Relaxed structures from a DFT study of SiH2Cl2 adsorbed on Si/Ti-terminated Ti5Si3(0001)

They can include metastable forms and reference structures, such as a clean host or a free molecule. Learned potentials proposed many of the starting structures, and made any amorphous part.

A slab (Cl2H2Si37Ti54, net moment 0.1 μB), relaxed in rev-vdW-DF2 with the first 48 atoms held:
95
Lattice="12.894 0 0 -6.447 11.1665 0 0 0 25" pbc="T T F"
Si 6.447 0.807 6
Si 2.525 1.458 6
Si 10.369 1.458 6
Ti 0 1.858 6
Ti 4.838 2.793 6
Ti 8.056 2.793 6
Si 0 4.529 6
Si 3.922 5.18 6
Si 8.972 5.18 6
Ti 6.447 5.58 6
Ti -1.609 6.515 6
Ti 1.609 6.515 6
Si 6.447 8.251 6
Si -2.525 8.902 6
Si 2.525 8.902 6
Ti 0 9.303 6
Ti -4.838 10.237 6
Ti 4.838 10.237 6
Ti 4.298 0 7.276
Ti 8.596 0 7.276
Ti -2.149 3.722 7.276
Ti 2.149 3.722 7.276
Ti -4.298 7.444 7.276
Ti 4.298 7.444 7.276
Ti 1.609 0.929 8.552
Ti 11.285 0.929 8.552
Ti 6.447 1.864 8.552
Si 3.922 2.264 8.552
Si 8.972 2.264 8.552
Si 0 2.915 8.552
Ti 4.838 4.651 8.552
Ti 8.056 4.651 8.552
Ti 0 5.586 8.552
Si -2.525 5.987 8.552
Si 2.525 5.987 8.552
Si 6.447 6.637 8.552
Ti -1.609 8.373 8.552
Ti 1.609 8.373 8.552
Ti 6.447 9.308 8.552
Si -3.922 9.709 8.552
Si 3.922 9.709 8.552
Si 0 10.36 8.552
Ti 4.298 0 9.829
Ti 8.596 0 9.829
Ti -2.149 3.722 9.829
Ti 2.149 3.722 9.829
Ti -4.298 7.444 9.829
Ti 4.298 7.444 9.829
Ti 4.873 2.816 11.033
Ti 8.04 2.802 11.037
Ti 6.445 5.538 11.033
Si 6.446 0.772 11.096
Si 2.571 1.485 11.124
Si 10.339 1.475 11.11
Ti 0.006 1.827 11.084
Si -0.004 4.5 11.088
Si 9.001 5.198 11.096
Ti -1.582 6.532 11.081
Ti 1.574 6.536 11.077
Si 6.446 8.197 11.124
Si -2.548 8.915 11.081
Si 2.548 8.92 11.088
Ti -0.001 9.271 11.081
Ti 4.868 10.248 11.084
Ti -4.865 10.253 11.087
Si 3.891 5.198 11.168
Ti -2.14 3.737 12.541
Ti 2.117 3.743 12.541
Ti -4.26 7.455 12.527
Ti 4.264 7.462 12.541
Ti -2.139 11.128 12.527
Ti 2.14 11.151 12.541
Ti 1.608 0.932 13.485
Ti 11.288 0.927 13.472
Ti 6.443 1.946 13.484
Ti 7.982 4.613 13.484
Ti -0.014 5.558 13.477
Ti -1.622 8.38 13.471
Ti 1.626 8.4 13.477
Ti 6.444 9.309 13.485
Si 3.909 2.251 13.554
Si 8.979 2.26 13.633
Si 6.453 6.656 13.554
Si -0.01 2.876 13.693
Ti 4.836 4.652 13.683
Si -2.503 6.001 13.69
Si 2.473 6.017 13.664
Si -3.957 9.729 13.694
Si 3.951 9.737 13.693
Si -0.001 10.334 13.69
H 6.225 1.975 15.328
H 7.849 4.787 15.328
Si 6.884 3.469 15.448
Cl 5.011 4.551 16.148
Cl 7.693 3.002 17.32

A slab (Cl2H2Si37Ti54, net moment 2.1 μB), relaxed in rev-vdW-DF2 with the first 48 atoms held:
95
Lattice="12.894 0 0 -6.447 11.1665 0 0 0 25" pbc="T T F"
Si 6.447 0.807 6
Si 2.525 1.458 6
Si 10.369 1.458 6
Ti 0 1.858 6
Ti 4.838 2.793 6
Ti 8.056 2.793 6
Si 0 4.529 6
Si 3.922 5.18 6
Si 8.972 5.18 6
Ti 6.447 5.58 6
Ti -1.609 6.515 6
Ti 1.609 6.515 6
Si 6.447 8.251 6
Si -2.525 8.902 6
Si 2.525 8.902 6
Ti 0 9.303 6
Ti -4.838 10.237 6
Ti 4.838 10.237 6
Ti 4.298 0 7.276
Ti 8.596 0 7.276
Ti -2.149 3.722 7.276
Ti 2.149 3.722 7.276
Ti -4.298 7.444 7.276
Ti 4.298 7.444 7.276
Ti 1.609 0.929 8.552
Ti 11.285 0.929 8.552
Ti 6.447 1.864 8.552
Si 3.922 2.264 8.552
Si 8.972 2.264 8.552
Si 0 2.915 8.552
Ti 4.838 4.651 8.552
Ti 8.056 4.651 8.552
Ti 0 5.586 8.552
Si -2.525 5.987 8.552
Si 2.525 5.987 8.552
Si 6.447 6.637 8.552
Ti -1.609 8.373 8.552
Ti 1.609 8.373 8.552
Ti 6.447 9.308 8.552
Si -3.922 9.709 8.552
Si 3.922 9.709 8.552
Si 0 10.36 8.552
Ti 4.298 0 9.829
Ti 8.596 0 9.829
Ti -2.149 3.722 9.829
Ti 2.149 3.722 9.829
Ti -4.298 7.444 9.829
Ti 4.298 7.444 9.829
Ti 1.581 6.532 11.017
Ti -4.886 10.266 11.039
Si 6.445 0.768 11.109
Si 2.546 1.471 11.077
Si 10.336 1.474 11.086
Ti -0.006 1.821 11.069
Ti 4.861 2.813 11.086
Ti 8.025 2.814 11.085
Si 3.875 5.207 11.124
Si 9.017 5.206 11.122
Ti 6.445 5.553 11.094
Ti -1.574 6.538 11.054
Si 6.443 8.232 11.067
Si 2.555 8.92 11.088
Ti -0.006 9.275 11.06
Ti 4.861 10.258 11.073
Si 0 4.496 11.157
Si -2.566 8.923 11.186
Ti 4.279 0.029 12.541
Ti 8.607 0.005 12.533
Ti 2.146 3.677 12.533
Ti 10.743 3.691 12.538
Ti 4.343 7.471 12.52
Ti 8.535 7.453 12.525
Ti 1.625 0.947 13.463
Ti 11.252 0.931 13.471
Ti 6.44 1.859 13.478
Ti 4.837 4.646 13.478
Ti 8.063 4.657 13.493
Si 2.545 5.983 13.512
Ti 1.567 8.338 13.464
Ti 6.427 9.299 13.455
Si -2.527 5.987 13.555
Si -4.002 9.751 13.589
Si 0.003 10.354 13.627
Si 3.956 2.287 13.713
Si 8.928 2.279 13.69
Si -0.009 2.859 13.652
Ti 0.002 5.59 13.663
Si 6.438 6.59 13.726
Si 3.931 9.72 13.675
Ti -1.669 8.392 13.771
H 1.874 8.139 15.309
Si 0.337 7.68 15.529
Cl -2.313 8.509 15.987
Cl 0.237 5.476 16.129
H 0.25 8.159 16.929
